Relaxed crystal structures

CuAl2AsSe2 (I-4m2), relaxed in r2SCAN+rVV10:
{"group": "I-4m2", "cell": {"a": 3.946, "c": 16.792}, "sites": [["Cu", "2a", 0, 0, 0], ["Al", "4e", 0, 0, 0.3346], ["As", "2c", 0, 0.5, 0.25], ["Se", "4f", 0, 0.5, 0.5816]]}
